Relaxed structures from a DFT study of an O vacancy in amorphous In-Ga-Zn oxide (In:Ga:Zn = 1:3:6)

They can include metastable forms and reference structures, such as a clean host or a free molecule. Learned potentials proposed many of the starting structures, and made any amorphous part.

A periodic cell (Ga21In7O83Zn42, charge +2), relaxed in r2SCAN:
153
Lattice="12.5908 0 0 0 12.5908 0 0 0 12.5908" pbc="T T T"
O 7.678 7.419 0.186
O 2.739 7.49 0.155
Zn 1.411 0.388 0.28
Ga 1.248 6.484 0.422
O 11.123 4.231 0.614
O 10.649 9.269 0.703
Zn 0.256 3.396 0.989
Ga 9.488 0.801 1.15
Zn 10.717 7.311 1.066
O 7.714 0.253 1.236
Ga 11.755 10.695 1.171
O 1.564 4.922 1.336
Zn 8.93 10.244 1.323
Ga 6.495 3.349 1.431
Zn 4.675 10.884 1.412
O 10.298 11.787 1.426
O 3.773 2.233 1.47
O 8.269 4.099 1.497
O 5.421 9.029 1.551
O 5.721 5.006 1.743
In 7.545 6.142 1.75
O 0.03 7.06 1.765
O 2.896 10.168 1.79
In 3.508 8.232 1.926
Zn 2.944 3.795 2.023
O 1.753 0.16 2.254
O 9.474 6.679 2.344
Zn 10.07 3.794 2.358
O 9.9 1.83 2.636
O 0.112 10.261 2.702
Zn 3.611 0.931 2.812
Zn 6.703 0.489 2.854
O 0.999 3.066 2.902
O 5.01 12.093 2.857
O 6.467 2.39 2.993
Zn 0.315 5.226 2.989
Ga 1.796 10.991 2.984
O 8.043 10.126 3.059
Zn 0.6 1.274 3.28
Zn 0.002 8.39 3.308
Zn 6.479 8.955 3.278
Zn 4.943 5.619 3.418
O 3.48 6.841 3.382
O 11.172 4.697 3.635
O 6.729 6.989 3.567
O 3.691 4.021 3.846
Ga 10.189 6.223 3.944
Ga 10.163 1.133 4.286
O 11.169 7.661 4.501
O 11.952 0.991 4.617
In 5.366 2.969 4.621
Zn 1.981 3.64 4.637
O 1.489 8.411 4.583
Ga 8.307 11.007 4.635
O 4.127 1.217 4.7
O 2.558 11.232 4.656
O 7.234 12.566 4.704
O 5.405 9.562 4.811
O 1.167 5.462 4.874
Ga 2.403 6.876 4.878
In 4.73 11.523 4.872
O 9.899 11.97 4.975
O 8.939 5.422 5.062
Ga 7.246 6.12 5.128
O 5.765 5.01 5.252
O 9.326 2.152 5.613
Zn 1.641 9.939 5.799
Ga 7.769 1.192 6.032
O 12.296 10.288 5.992
Zn 12.31 2.154 6.123
O 1.651 2.445 6.094
O 7.925 9.982 6.097
Zn 9.754 4.05 6.203
O 6.481 2.455 6.33
Zn 6.248 8.811 6.349
Ga 11.273 11.769 6.261
In 11.362 8.496 6.359
O 3.32 6.575 6.491
In 3.459 1.268 6.647
Zn 0.239 5.532 6.647
O 7.25 7.137 6.629
O 11.636 3.869 6.786
Zn 4.634 5.129 6.869
O 4.825 12.136 6.909
O 12.052 0.535 7.221
O 3.864 3.266 7.401
O 0.087 7.319 7.381
O 2.468 9.455 7.535
O 7.93 0.316 7.641
O 9.713 8.346 7.634
Ga 8.794 10.01 7.695
Zn 1.986 3.381 7.811
Ga 3.385 7.883 7.791
O 10.288 11.105 7.782
O 9.236 5.142 7.923
Ga 8.577 6.887 7.897
O 2.441 0.093 8.005
O 5.171 8.269 8.016
Zn 3.46 11.034 8.048
Zn 6.609 3.255 8.068
O 1.019 4.914 8.447
Ga 0.75 0.441 8.523
O 5.583 4.974 8.619
Zn 12.062 3.607 8.687
In 6.168 12.525 8.671
O 7.466 10.325 8.933
Zn 9.055 1.02 9.003
Zn 0.701 8.043 8.984
O 0.867 2.199 9.119
O 8.196 2.764 9.198
O 5.604 1.947 9.359
Zn 4.4 3.477 9.391
Zn 5.935 6.756 9.372
O 2.601 7.203 9.44
Ga 9.209 4.268 9.546
O 7.803 7.213 9.517
Zn 5.78 9.481 9.467
O 4.813 11.191 9.488
Ga 11.029 11.519 9.461
O 0.288 11.565 9.573
O 10.695 0.702 9.791
Ga 1.911 5.502 9.976
O 10.935 3.803 10.188
O 2.896 4.002 10.425
O 0.132 8.871 10.546
O 10.171 10.34 10.523
O 7.439 0.105 10.619
Zn 8.333 10.696 10.62
Zn 7.058 2.178 10.77
O 5.29 8.169 10.823
Zn 1.849 2.381 10.853
O 2.709 10.148 10.943
Ga 0.935 10.458 10.971
Zn 3.769 11.743 11.027
O 8.447 4.774 11.107
Zn 3.342 8.316 11.083
Zn 11.28 1.878 11.228
Zn 8.539 6.728 11.242
O 0.71 5.869 11.331
Zn 10.925 8.759 11.298
O 2.85 0.818 11.53
Zn 11.439 5.253 11.517
O 10.475 6.926 11.692
O 9.633 1.82 12.249
O 0.402 2.023 12.201
Ga 6.903 12.16 12.341
O 6.174 2.466 12.418
Zn 6.338 8.687 12.421
O 7.552 10.375 12.377
Zn 4.466 1.517 12.467
Zn 9.269 3.703 12.45
O 0.344 11.348 12.484
O 5.077 12.091 12.509

A periodic cell (Ga21In7O83Zn42, charge +2), relaxed in r2SCAN:
153
Lattice="12.5908 0 0 0 12.5908 0 0 0 12.5908" pbc="T T T"
O 4.997 12.101 0.078
Zn 1.366 0.469 0.203
Zn 9.54 3.958 0.172
O 2.658 7.723 0.244
Ga 1.39 6.442 0.32
O 7.777 7.667 0.429
O 11.336 4.729 0.485
O 2.003 4.766 0.575
Zn 0.379 3.668 0.668
O 10.546 9.417 0.774
Zn 10.909 6.771 1.026
Ga 9.472 0.902 1.116
O 7.814 0.179 1.209
Ga 11.692 10.781 1.188
Zn 8.664 9.466 1.252
O 3.525 2.111 1.461
Ga 6.491 3.351 1.528
O 8.305 4.051 1.734
O 5.793 5.054 1.731
O 5.328 9.05 1.655
Zn 4.685 10.973 1.658
O 0.197 6.852 1.834
O 10.75 12.293 1.803
Zn 3.011 3.87 1.918
In 7.603 6.168 1.857
O 2.906 10.337 2.045
O 1.393 0.222 2.124
In 3.362 8.357 2.096
O 9.56 6.738 2.39
O 1.024 3.528 2.705
O 0.02 10.202 2.685
Zn 7.118 0.679 2.944
Zn 4.33 1.246 2.88
O 9.363 1.598 2.928
Zn 0.698 1.715 2.955
Zn 9.679 3.481 3.035
Ga 1.581 11.179 2.951
O 5.388 12.163 2.978
O 6.151 2.378 3.091
Zn 0.133 5.255 3.079
O 8.081 9.996 3.063
O 3.497 6.758 3.341
Zn 6.415 8.936 3.349
Zn 4.965 5.524 3.436
Zn 12.554 8.377 3.369
Ga 10.627 0.352 3.563
O 6.8 7.001 3.638
O 11.022 4.588 3.71
O 3.731 3.906 3.8
Ga 10.142 6.19 4.029
O 11.982 1.29 4.246
O 1.63 8.483 4.416
Zn 2.005 3.807 4.588
O 11.254 7.515 4.639
Ga 8.463 10.88 4.606
O 2.04 11.458 4.72
O 7.509 12.568 4.776
O 4.15 1.077 4.863
O 1.157 5.56 4.887
Ga 2.453 6.919 4.851
O 5.434 9.631 4.864
O 10.155 11.711 4.86
In 5.33 11.721 5.022
O 8.89 5.364 5.138
In 5.141 2.965 5.157
Ga 7.22 6.141 5.23
O 5.717 5.077 5.285
In 2.293 0.624 5.723
O 1.402 2.493 5.839
Zn 1.623 9.87 5.803
Zn 11.856 2.209 5.96
Ga 8.034 1.222 6.107
O 8.008 9.986 6.118
O 12.272 10.058 6.079
O 6.833 2.599 6.314
Ga 11.339 11.584 6.339
O 9.654 2.147 6.426
Zn 6.226 8.898 6.444
Zn 9.711 4.159 6.499
O 3.325 6.732 6.481
In 11.328 8.32 6.558
Zn 0.341 5.529 6.699
O 7.254 7.202 6.703
O 11.658 3.978 6.817
O 12.322 0.43 6.891
Zn 4.642 5.355 6.94
O 5.238 11.781 7.032
O 3.979 3.461 7.063
O 2.59 9.595 7.444
Zn 2.164 3.144 7.571
O 0.039 7.198 7.639
O 2.462 0.067 7.698
O 8.052 0.301 7.703
Ga 3.371 8.009 7.819
O 9.671 8.406 7.801
Ga 8.794 10.107 7.755
O 10.32 11.168 7.855
Zn 3.652 11.13 7.982
Zn 6.786 3.317 8.115
O 9.184 5.261 8.112
Ga 8.491 6.984 8.064
O 5.181 8.304 8.094
O 1.278 4.779 8.312
Ga 0.82 0.396 8.423
Zn 9.424 1.462 8.434
Zn 12.234 3.601 8.644
O 5.651 5.03 8.62
In 6.284 12.543 8.738
O 1.008 2.154 8.962
O 7.479 10.348 9
Zn 4.45 3.427 9.133
O 5.728 1.998 9.317
O 8.294 2.837 9.348
O 2.67 7.23 9.432
Zn 0.584 7.729 9.366
Zn 5.865 6.783 9.466
Zn 5.761 9.536 9.54
Ga 11.002 11.698 9.536
O 10.822 0.934 9.594
O 4.839 11.259 9.595
O 0.275 11.638 9.551
Ga 9.236 4.363 9.735
O 7.728 7.274 9.693
Ga 2.097 5.44 9.841
O 11.047 3.919 10.116
O 3.05 3.954 10.315
O 0.018 8.963 10.622
Zn 1.935 2.398 10.748
O 10.167 10.623 10.704
Zn 8.304 10.825 10.682
O 7.355 0.095 10.78
Zn 7.099 2.115 10.833
O 5.239 8.175 10.887
O 2.656 10.188 10.966
Ga 0.89 10.515 10.962
Zn 11.307 2.015 11.12
O 0.806 6.122 11.051
Zn 3.299 8.375 11.116
Zn 3.772 11.737 11.112
Zn 11.545 5.477 11.226
O 8.61 4.903 11.351
Zn 8.546 6.873 11.39
O 2.852 0.836 11.488
Zn 10.863 8.959 11.45
O 10.504 7.073 11.688
O 0.426 2.144 12.058
O 9.85 2.058 12.406
O 7.424 10.293 12.371
O 0.235 11.411 12.443
Ga 6.808 12.072 12.45
Zn 4.438 1.54 12.498
O 6.189 2.446 12.521
Zn 6.175 8.672 12.504

A periodic cell (Ga21In7O83Zn42, charge +2), relaxed in r2SCAN:
153
Lattice="12.5908 0 0 0 12.5908 0 0 0 12.5908" pbc="T T T"
O 2.735 7.51 0.218
Zn 1.374 0.521 0.28
Zn 9.504 3.914 0.403
O 7.726 7.598 0.369
Zn 0.225 3.697 0.478
O 11.245 4.767 0.47
Ga 1.324 6.411 0.455
O 10.611 9.366 0.685
Zn 10.861 6.905 0.939
Ga 9.445 0.94 1.106
Ga 11.682 10.807 1.122
O 7.753 0.224 1.152
Zn 8.712 9.524 1.17
Zn 4.64 11.052 1.415
Ga 6.196 3.3 1.538
O 1.601 4.762 1.452
O 5.32 9.135 1.529
O 4.223 2.491 1.568
O 5.513 5.043 1.747
O 10.721 12.274 1.72
O 8.083 4.067 1.757
In 7.538 6.125 1.813
O 0.114 7.044 1.779
Zn 3.441 4.236 1.875
O 2.903 10.359 1.926
In 3.375 8.406 1.994
O 1.9 0.394 2.151
O 9.548 6.576 2.282
O 0.06 10.394 2.647
Zn 6.82 0.482 2.85
Zn 3.58 1.136 2.818
O 9.567 1.675 2.798
Ga 1.673 11.29 2.891
O 5.018 12.293 2.87
Zn 0.353 5.402 2.992
O 8.078 10.059 2.958
O 6.598 2.455 3.194
O 3.395 6.763 3.184
Zn 6.401 9.07 3.215
Zn 12.514 8.545 3.3
Ga 10.795 0.47 3.464
Zn 5.006 5.796 3.54
Zn 8.537 3.083 3.575
O 6.706 7.052 3.561
O 11.409 4.495 3.708
O 3.773 4.076 3.846
Ga 10.302 5.976 3.828
O 12.213 1.303 4.166
O 1.636 8.612 4.276
O 11.245 7.477 4.404
Ga 8.436 11.021 4.494
O 7.436 0.003 4.654
Ga 2.381 7.029 4.725
O 5.276 9.673 4.659
O 2.196 11.553 4.709
In 5.31 2.948 4.766
O 1.205 5.562 4.834
In 4.557 11.63 4.822
O 10.16 11.827 4.75
O 3.978 1.257 4.907
Zn 2.257 3.879 4.86
Zn 11.932 3.031 5.01
O 8.926 5.436 4.963
Zn 1.203 0.688 5.22
O 5.884 5.018 5.245
Ga 7.297 6.255 5.152
O 8.933 2.599 5.467
O 1.298 2.617 5.803
Zn 1.564 9.891 5.789
O 12.184 10.003 5.823
Ga 7.841 1.215 6.048
O 8.01 10.005 5.963
O 3.364 6.8 6.216
Ga 11.318 11.558 6.206
In 11.196 8.272 6.304
Zn 6.171 9.071 6.267
Zn 9.526 4.179 6.428
O 6.292 2.232 6.466
O 12.554 0.181 6.745
O 11.481 4.028 6.673
Zn 4.625 5.352 6.682
Zn 0.22 5.586 6.654
O 7.129 7.256 6.652
O 5.075 11.84 6.836
In 4.232 1.247 7.144
O 3.832 3.464 7.247
O 12.589 7.321 7.405
O 2.282 9.326 7.545
Zn 1.934 3.228 7.577
Ga 8.824 10.045 7.595
O 8.079 0.359 7.663
O 9.612 8.327 7.654
O 10.349 11.104 7.741
Ga 3.503 7.72 7.842
O 4.933 8.918 7.767
O 2.681 12.569 7.822
Ga 8.372 6.981 8.014
Zn 3.67 10.757 7.951
O 9.061 5.246 8.057
Ga 0.969 0.309 8.288
O 1.032 4.827 8.327
Zn 6.553 2.846 8.36
O 4.484 6.115 8.437
Zn 12.062 3.461 8.458
Zn 0.844 8.432 8.74
In 6.365 12.202 8.675
O 5.31 1.452 8.946
O 0.922 2.08 8.894
O 7.499 10.208 8.853
Zn 4.263 4.121 9.166
Zn 8.859 0.986 9.405
O 8.197 2.778 9.426
Ga 11.074 11.609 9.424
O 2.413 7.328 9.477
Zn 5.81 9.265 9.465
O 0.343 11.629 9.488
Ga 9.219 4.282 9.634
O 4.879 11.042 9.562
O 10.722 0.792 9.682
O 6.083 4.393 9.655
Zn 5.872 6.412 9.739
O 7.63 7.254 9.663
Ga 1.827 5.575 9.851
O 11.004 3.872 10.025
O 2.807 4.078 10.368
O 0.153 8.992 10.447
O 10.23 10.452 10.524
Zn 1.917 2.362 10.64
Zn 8.366 10.55 10.583
O 7.606 12.47 10.555
O 5.192 8.051 10.866
Ga 0.942 10.557 10.961
Zn 3.817 11.812 10.955
Zn 11.288 1.944 11.109
Zn 7.021 3.471 11.071
Zn 3.216 8.345 11.077
O 2.707 10.226 11.098
Zn 11.444 5.423 11.177
O 8.567 4.796 11.327
Zn 8.518 6.817 11.341
Zn 11.017 8.869 11.292
O 0.763 5.787 11.383
O 2.89 0.9 11.534
O 10.454 7.053 11.572
O 0.432 2.144 12.027
O 7.475 10.271 12.301
Ga 6.947 12.121 12.254
Zn 4.503 1.567 12.435
O 9.822 2.083 12.366
Zn 6.173 8.674 12.42
O 0.269 11.477 12.43
O 6.227 2.521 12.451
O 5.126 12.176 12.484

A periodic cell (Ga21In7O83Zn42, charge +2), relaxed in HSE06:
153
Lattice="12.5908 0 0 0 12.5908 0 0 0 12.5908" pbc="T T T"
O 2.734 7.498 0.214
Zn 1.385 0.525 0.281
O 7.697 7.535 0.345
Zn 9.491 3.898 0.392
Zn 0.232 3.697 0.487
O 11.241 4.748 0.455
Ga 1.323 6.405 0.454
O 10.609 9.426 0.674
Zn 10.859 6.821 0.935
Ga 9.446 0.931 1.119
Ga 11.703 10.831 1.123
O 7.76 0.207 1.154
Zn 8.741 9.621 1.19
Zn 4.647 11.046 1.433
Ga 6.196 3.305 1.539
O 1.607 4.763 1.452
O 5.335 9.131 1.527
O 4.224 2.483 1.571
O 5.505 5.04 1.746
O 10.733 12.285 1.732
O 8.073 4.072 1.756
In 7.539 6.12 1.813
O 0.11 7.035 1.769
Zn 3.453 4.231 1.868
In 3.409 8.388 1.958
O 2.92 10.329 1.951
O 1.915 0.372 2.15
O 9.544 6.557 2.283
O 0.076 10.394 2.639
Zn 3.586 1.132 2.824
O 9.565 1.668 2.805
Zn 6.82 0.483 2.857
Ga 1.691 11.274 2.894
O 5.021 12.286 2.886
Zn 0.364 5.42 3.002
O 8.084 10.073 2.976
O 6.591 2.458 3.192
O 3.411 6.798 3.199
Zn 6.411 9.065 3.221
Zn 12.507 8.544 3.293
Ga 10.797 0.475 3.473
Zn 5.006 5.796 3.537
Zn 8.529 3.071 3.577
O 6.716 7.041 3.556
O 11.418 4.515 3.711
O 3.781 4.075 3.844
Ga 10.296 5.982 3.833
O 12.213 1.31 4.164
O 1.599 8.602 4.307
O 11.223 7.489 4.406
Ga 8.44 11.03 4.511
O 7.456 0.014 4.657
Ga 2.386 7.043 4.729
O 5.291 9.687 4.66
O 2.204 11.55 4.708
In 5.311 2.952 4.76
O 1.22 5.571 4.835
In 4.548 11.625 4.823
O 10.167 11.829 4.752
O 3.99 1.265 4.909
Zn 2.266 3.892 4.862
Zn 11.945 3.043 5.006
O 8.925 5.442 4.964
Ga 7.294 6.249 5.149
Zn 1.194 0.691 5.224
O 5.879 5.02 5.245
O 8.922 2.603 5.472
O 1.306 2.625 5.796
Zn 1.544 9.891 5.798
O 12.165 10.005 5.854
O 8.015 10.016 5.974
Ga 7.83 1.225 6.051
O 3.36 6.805 6.219
Ga 11.306 11.56 6.217
In 11.195 8.269 6.3
Zn 6.173 9.073 6.269
Zn 9.533 4.184 6.421
O 6.285 2.244 6.454
O 7.141 7.255 6.642
O 12.548 0.176 6.746
O 11.484 4.03 6.672
Zn 4.613 5.353 6.682
Zn 0.222 5.589 6.66
O 5.063 11.846 6.824
In 4.236 1.248 7.13
O 3.827 3.461 7.252
O 12.562 7.318 7.413
O 2.283 9.326 7.549
Zn 1.93 3.22 7.579
O 9.609 8.324 7.633
Ga 8.825 10.038 7.603
O 8.056 0.372 7.665
O 10.332 11.119 7.745
O 2.673 -0.001 7.798
Ga 3.502 7.722 7.841
O 4.928 8.916 7.763
Zn 3.663 10.769 7.946
Ga 8.377 6.976 8.005
O 9.058 5.241 8.055
Ga 0.967 0.312 8.283
O 1.033 4.824 8.33
Zn 6.545 2.841 8.359
O 4.481 6.121 8.436
Zn 12.062 3.467 8.458
Zn 0.841 8.425 8.74
In 6.358 12.204 8.668
O 5.308 1.441 8.922
O 0.918 2.077 8.894
O 7.496 10.212 8.852
Zn 4.253 4.137 9.164
Zn 8.848 0.984 9.404
O 8.19 2.776 9.421
Ga 11.072 11.603 9.424
O 2.41 7.32 9.473
Zn 5.795 9.282 9.456
O 4.872 11.057 9.55
O 0.339 11.636 9.484
Ga 9.213 4.273 9.624
O 6.071 4.389 9.65
O 10.706 0.776 9.703
Zn 5.874 6.417 9.732
O 7.638 7.236 9.651
Ga 1.822 5.573 9.852
O 10.995 3.875 10.014
O 2.799 4.081 10.366
O 0.152 9.005 10.446
O 10.224 10.429 10.492
Zn 1.915 2.36 10.641
Zn 8.367 10.557 10.579
O 7.593 12.463 10.558
O 5.195 8.066 10.86
Ga 0.942 10.563 10.955
Zn 3.822 11.806 10.966
Zn 11.285 1.935 11.119
Zn 7.012 3.478 11.064
Zn 3.217 8.344 11.07
O 2.703 10.228 11.096
Zn 11.445 5.421 11.166
O 8.572 4.78 11.315
Zn 8.525 6.798 11.332
Zn 11.023 8.872 11.311
O 0.763 5.785 11.384
O 2.899 0.904 11.537
O 10.458 7.051 11.579
O 0.434 2.147 12.031
O 7.491 10.27 12.308
Ga 6.949 12.112 12.258
Zn 4.512 1.561 12.444
O 9.827 2.067 12.383
Zn 6.196 8.657 12.421
O 0.28 11.485 12.423
O 6.226 2.533 12.455
O 5.133 12.165 12.493

A periodic cell (Ga21In7O83Zn42, charge +2), relaxed in r2SCAN:
153
Lattice="12.5908 0 0 0 12.5908 0 0 0 12.5908" pbc="T T T"
O 2.726 7.499 0.223
Zn 1.386 0.503 0.285
Zn 9.509 3.912 0.391
O 7.717 7.577 0.36
Zn 0.222 3.679 0.471
O 11.251 4.762 0.463
Ga 1.324 6.389 0.455
O 10.605 9.35 0.669
Zn 10.861 6.895 0.931
O 7.791 0.167 1.09
Ga 9.464 0.912 1.072
Zn 8.708 9.497 1.143
Ga 11.681 10.791 1.105
Zn 4.645 11.032 1.433
Ga 6.193 3.283 1.543
O 1.599 4.738 1.453
O 5.312 9.106 1.529
O 4.243 2.446 1.594
O 8.097 4.053 1.749
O 5.518 5.024 1.743
O 10.745 12.276 1.715
In 7.534 6.102 1.799
O 0.11 7.021 1.777
Zn 3.414 4.162 1.88
In 3.35 8.406 1.999
O 2.908 10.364 1.964
O 1.923 0.382 2.145
O 9.541 6.573 2.271
O 0.055 10.354 2.612
Zn 6.936 0.534 2.784
O 9.424 1.571 2.811
O 5.133 12.302 2.819
Zn 3.612 1.056 2.852
O 8.098 10.039 2.94
Ga 1.649 11.287 2.917
Zn 0.341 5.384 2.986
O 6.624 2.462 3.206
O 3.387 6.769 3.198
Zn 6.426 9.018 3.183
Zn 12.496 8.53 3.301
Ga 10.746 0.459 3.465
Zn 4.983 5.776 3.52
Zn 8.564 3.116 3.574
O 6.707 7.02 3.553
O 11.386 4.476 3.686
O 3.764 4.048 3.845
Ga 10.288 5.961 3.814
O 12.143 1.333 4.144
O 1.603 8.599 4.293
O 11.221 7.456 4.41
Ga 8.445 10.965 4.491
Ga 2.358 7.023 4.73
O 5.407 9.694 4.666
O 1.972 11.584 4.723
O 7.337 12.52 4.687
In 5.322 2.943 4.771
Zn 2.239 3.863 4.85
O 1.19 5.544 4.828
In 5.108 11.741 4.838
O 10.116 11.832 4.768
O 4.105 1.19 4.904
O 8.899 5.35 4.911
Zn 11.903 3.035 5.013
Ga 7.292 6.211 5.136
Zn 1.101 0.671 5.207
O 5.861 5.005 5.239
O 8.966 2.549 5.458
O 1.289 2.59 5.787
Zn 1.544 9.936 5.774
O 12.142 9.995 5.84
O 8.037 9.967 5.97
Ga 7.851 1.202 6.065
O 3.345 6.778 6.215
Ga 11.284 11.549 6.227
In 11.187 8.253 6.311
Zn 6.196 8.994 6.278
Zn 9.519 4.144 6.427
O 6.319 2.233 6.471
O 7.151 7.21 6.64
O 11.474 4.022 6.674
Zn 4.601 5.332 6.676
Zn 0.218 5.576 6.654
O 12.468 0.217 6.777
O 5.123 11.84 6.896
In 4.207 1.222 7.142
O 3.824 3.438 7.225
O 12.577 7.301 7.414
O 2.275 9.312 7.527
Zn 1.925 3.205 7.562
Ga 8.823 10.012 7.614
O 8.081 0.335 7.667
O 9.61 8.295 7.676
Ga 3.489 7.703 7.835
O 4.932 8.889 7.755
O 10.329 11.086 7.766
O 2.666 12.539 7.806
Zn 3.668 10.736 7.922
O 9.052 5.207 8.05
Ga 8.375 6.945 8.02
Ga 0.955 0.294 8.274
O 1.036 4.808 8.319
Zn 6.552 2.83 8.363
O 4.47 6.09 8.431
Zn 12.065 3.443 8.455
Zn 0.844 8.43 8.727
In 6.36 12.197 8.703
O 5.29 1.451 8.944
O 0.927 2.064 8.89
O 7.485 10.177 8.856
Zn 4.263 4.085 9.154
Zn 8.868 0.965 9.4
O 8.192 2.751 9.435
Ga 11.075 11.594 9.433
O 2.407 7.315 9.471
Zn 5.788 9.25 9.463
O 0.343 11.609 9.478
Ga 9.218 4.253 9.636
O 4.861 11.02 9.559
O 10.726 0.778 9.691
O 6.078 4.373 9.656
Zn 5.856 6.39 9.735
O 7.62 7.221 9.66
Ga 1.832 5.558 9.842
O 11.006 3.858 10.02
O 2.81 4.061 10.36
O 0.15 8.979 10.437
O 10.23 10.445 10.54
O 7.607 12.444 10.543
Zn 1.928 2.343 10.635
Zn 8.367 10.512 10.572
O 5.178 8.024 10.857
Ga 0.937 10.543 10.957
Zn 3.803 11.789 10.954
Zn 11.312 1.93 11.102
Zn 7.011 3.452 11.075
Zn 3.203 8.325 11.076
O 2.698 10.204 11.113
Zn 11.451 5.412 11.168
O 8.563 4.775 11.323
Zn 8.514 6.796 11.335
Zn 11.017 8.849 11.281
O 0.77 5.769 11.378
O 2.897 0.883 11.533
O 10.449 7.035 11.562
O 0.447 2.13 12.023
Ga 6.932 12.073 12.229
O 7.46 10.228 12.279
O 9.86 2.085 12.373
Zn 6.152 8.641 12.415
O 0.26 11.475 12.413
Zn 4.508 1.531 12.454
O 6.233 2.496 12.46
O 5.119 12.142 12.476

A periodic cell (Ga21In7O83Zn42, charge +2), relaxed in HSE06:
153
Lattice="12.5908 0 0 0 12.5908 0 0 0 12.5908" pbc="T T T"
O 2.726 7.488 0.222
Zn 1.397 0.506 0.285
O 7.698 7.53 0.346
Zn 9.497 3.899 0.38
Zn 0.227 3.676 0.485
O 11.247 4.744 0.45
Ga 1.325 6.381 0.455
O 10.603 9.403 0.652
Zn 10.86 6.815 0.926
O 7.798 0.153 1.082
Ga 9.465 0.901 1.078
Ga 11.696 10.811 1.101
Zn 8.73 9.56 1.153
Ga 6.19 3.29 1.543
O 1.605 4.737 1.454
O 5.324 9.101 1.528
Zn 4.652 11.027 1.456
O 4.246 2.44 1.599
O 8.089 4.06 1.749
O 5.511 5.023 1.745
O 10.759 12.289 1.722
In 7.535 6.098 1.802
O 0.108 7.011 1.766
Zn 3.426 4.157 1.879
In 3.379 8.394 1.967
O 2.927 10.338 2.002
O 1.943 0.36 2.142
O 9.537 6.56 2.272
O 0.067 10.348 2.593
Zn 6.948 0.54 2.782
O 9.404 1.551 2.815
O 5.151 12.298 2.833
Zn 3.625 1.045 2.858
Ga 1.657 11.274 2.922
Zn 0.349 5.4 2.995
O 8.107 10.047 2.952
O 6.619 2.467 3.202
O 3.403 6.805 3.214
Zn 6.438 9.014 3.187
Zn 12.488 8.53 3.293
Ga 10.742 0.463 3.47
Zn 4.983 5.779 3.52
O 6.716 7.01 3.549
Zn 8.557 3.106 3.571
O 11.391 4.499 3.689
O 3.773 4.045 3.847
Ga 10.28 5.97 3.82
O 12.13 1.348 4.137
O 1.562 8.587 4.325
O 11.198 7.468 4.413
Ga 8.454 10.966 4.503
Ga 2.359 7.036 4.734
O 5.44 9.714 4.67
O 1.93 11.584 4.723
O 7.352 12.524 4.692
In 5.328 2.947 4.764
O 1.203 5.55 4.829
In 5.16 11.752 4.845
O 10.123 11.831 4.766
O 4.132 1.192 4.909
Zn 2.248 3.874 4.854
O 8.897 5.361 4.916
Zn 11.909 3.05 5.01
Ga 7.288 6.207 5.136
Zn 1.074 0.675 5.207
O 5.857 5.008 5.239
O 8.96 2.553 5.458
O 1.292 2.598 5.779
Zn 1.518 9.939 5.779
O 12.117 9.995 5.877
O 8.05 9.975 5.978
Ga 7.847 1.214 6.068
O 3.338 6.782 6.218
Ga 11.27 11.552 6.239
In 11.183 8.247 6.309
Zn 6.202 8.994 6.284
Zn 9.525 4.152 6.421
O 6.322 2.249 6.457
O 7.161 7.209 6.633
O 11.475 4.025 6.675
Zn 4.588 5.332 6.675
Zn 0.22 5.578 6.662
O 12.454 0.217 6.783
O 5.122 11.848 6.891
In 4.211 1.221 7.13
O 3.817 3.432 7.227
O 12.549 7.296 7.422
O 2.275 9.312 7.53
Zn 1.919 3.195 7.562
Ga 8.825 10.006 7.623
O 8.062 0.353 7.669
O 9.607 8.291 7.659
Ga 3.487 7.707 7.833
O 4.926 8.887 7.751
O 10.309 11.104 7.77
O 2.659 12.559 7.784
Zn 3.661 10.748 7.914
O 9.048 5.203 8.05
Ga 8.378 6.941 8.015
Ga 0.952 0.296 8.268
O 1.037 4.804 8.321
Zn 6.548 2.825 8.36
O 4.468 6.095 8.429
Zn 12.065 3.448 8.456
Zn 0.842 8.424 8.724
In 6.354 12.2 8.697
O 5.29 1.442 8.919
O 0.923 2.059 8.89
O 7.482 10.179 8.851
Zn 4.254 4.098 9.149
Zn 8.858 0.963 9.402
O 8.188 2.751 9.433
Ga 11.074 11.589 9.433
O 2.405 7.306 9.466
Zn 5.771 9.268 9.455
O 4.853 11.036 9.547
O 0.34 11.614 9.472
Ga 9.212 4.247 9.629
O 6.067 4.369 9.647
O 10.71 0.76 9.715
Zn 5.856 6.394 9.729
O 7.627 7.203 9.652
Ga 1.829 5.555 9.842
O 10.997 3.861 10.011
O 2.804 4.063 10.355
O 0.151 8.989 10.435
O 10.223 10.418 10.503
O 7.591 12.435 10.542
Zn 1.927 2.34 10.637
Zn 8.366 10.519 10.566
O 5.179 8.038 10.852
Ga 0.937 10.548 10.95
Zn 3.808 11.781 10.965
Zn 11.31 1.921 11.112
Zn 7.001 3.46 11.066
Zn 3.202 8.323 11.071
O 2.693 10.204 11.116
Zn 11.455 5.41 11.159
O 8.565 4.763 11.314
Zn 8.521 6.782 11.33
Zn 11.024 8.85 11.295
O 0.772 5.766 11.379
O 2.907 0.888 11.535
O 10.454 7.031 11.567
O 0.449 2.133 12.028
Ga 6.931 12.059 12.229
O 7.47 10.223 12.28
O 9.867 2.073 12.39
Zn 6.17 8.625 12.415
O 0.267 11.483 12.404
Zn 4.516 1.526 12.463
O 6.229 2.513 12.463
O 5.124 12.13 12.486
